Relaxed structures: R-3m PtTe(0001) on Im-3m W(111)

4 cells of PtTe(0001) on 3 of W(111), with [11-20] along [1-21]; the film is strained by −2.3% and −2.3% in the plane and +3.4% along its normal. The learned potential PET-MAD placed the film on the substrate, for up to three pairs of terminations. DFT then relaxed up to 6 Å on each side of the interface, with the rest of the substrate held and the rest of the film rigid, and the same atoms of each slab alone.

The interface (16 Pt, 16 Te and 39 W atoms), relaxed in r2SCAN+rVV10:
71
Lattice="0 7.7376 0 -6.7009 -3.8688 0 0 0 38.4" pbc="T T F"
W -4.463 -0.004 7.327
W -6.696 3.865 7.327
W -2.229 3.865 7.327
W -6.694 1.286 8.057
W -2.227 1.286 8.057
W -4.461 5.154 8.057
W -6.697 -1.295 8.845
W -4.463 2.573 8.845
W -2.229 6.442 8.845
W -4.463 -0.002 9.815
W -6.697 3.867 9.815
W -2.23 3.867 9.815
W -6.698 1.288 10.73
W -2.231 1.288 10.73
W -4.464 5.157 10.73
W -6.699 -1.29 11.641
W -4.465 2.579 11.641
W -2.232 6.447 11.641
W -4.467 0 12.563
W 0 0 12.563
W -2.234 3.869 12.563
W -4.473 -2.575 13.492
W -6.695 1.292 13.493
W -2.235 1.283 13.493
W -6.697 -1.296 14.381
W -2.23 -1.282 14.38
W -4.475 2.579 14.38
W -2.234 3.868 15.236
W -4.467 -0.002 15.315
W 0 -0.001 15.338
W -2.233 1.3 16.225
W -4.459 5.152 16.226
W -0.009 5.154 16.226
W -4.474 2.591 17.093
W -0.01 2.568 17.094
W -2.217 6.445 17.094
W -2.235 3.868 17.773
W -4.468 0.001 17.893
W -0.001 -0.001 18.039
Te -5.635 -1.812 19.764
Te -2.318 -0.09 19.761
Te -5.456 1.918 19.765
Te -2.235 3.881 20.382
Pt -0.002 0.009 21.212
Pt -3.402 -1.862 21.408
Pt -6.624 0.019 21.407
Pt -3.38 1.874 21.408
Pt -1.082 1.911 22.842
Pt -4.515 3.864 22.842
Pt -1.107 5.862 22.84
Pt -4.466 0.013 22.955
Te -2.234 3.877 24.142
Te -5.564 -1.956 24.19
Te -2.213 0.042 24.194
Te -5.625 1.946 24.194
Te -3.362 -1.925 27.003
Te -0.012 0.01 27.003
Te -3.362 1.944 27.003
Te -0.012 3.878 27.003
Pt -4.479 0.009 28.322
Pt -1.129 1.944 28.322
Pt -4.479 3.878 28.322
Pt -1.129 5.812 28.322
Pt -5.596 -1.924 29.842
Pt -2.245 0.01 29.842
Pt -5.596 1.945 29.842
Pt -2.245 3.879 29.842
Te -3.362 -1.925 31.154
Te -0.012 0.009 31.154
Te -3.362 1.944 31.154
Te -0.012 3.878 31.154

The strained slab of R-3m PtTe(0001) alone (16 Pt and 16 Te atoms), relaxed in r2SCAN+rVV10:
32
Lattice="0 7.7376 0 -6.7009 -3.8688 0 0 0 25.6" pbc="T T F"
Te -5.583 -1.936 7.267
Te -2.232 -0.001 7.267
Te -5.583 1.933 7.267
Te -2.233 3.867 7.267
Pt -6.698 -3.867 8.569
Pt -3.348 -1.933 8.569
Pt -6.698 0.002 8.569
Pt -3.348 1.936 8.569
Pt -4.468 -0.005 10.092
Pt -1.118 1.929 10.092
Pt -4.468 3.864 10.092
Pt -1.118 5.798 10.092
Te -5.587 -1.943 11.401
Te -2.236 -0.008 11.401
Te -5.587 1.926 11.401
Te -2.236 3.861 11.401
Te -6.698 -3.862 14.182
Te -3.347 -1.928 14.182
Te -6.698 0.007 14.182
Te -3.347 1.941 14.182
Pt -4.464 0.006 15.502
Pt -1.114 1.941 15.502
Pt -4.464 3.875 15.502
Pt -1.114 5.809 15.502
Pt -5.581 -1.927 17.021
Pt -2.23 0.007 17.021
Pt -5.581 1.942 17.021
Pt -2.23 3.876 17.021
Te -6.698 -3.862 18.333
Te -3.347 -1.928 18.333
Te -6.698 0.007 18.333
Te -3.347 1.941 18.333
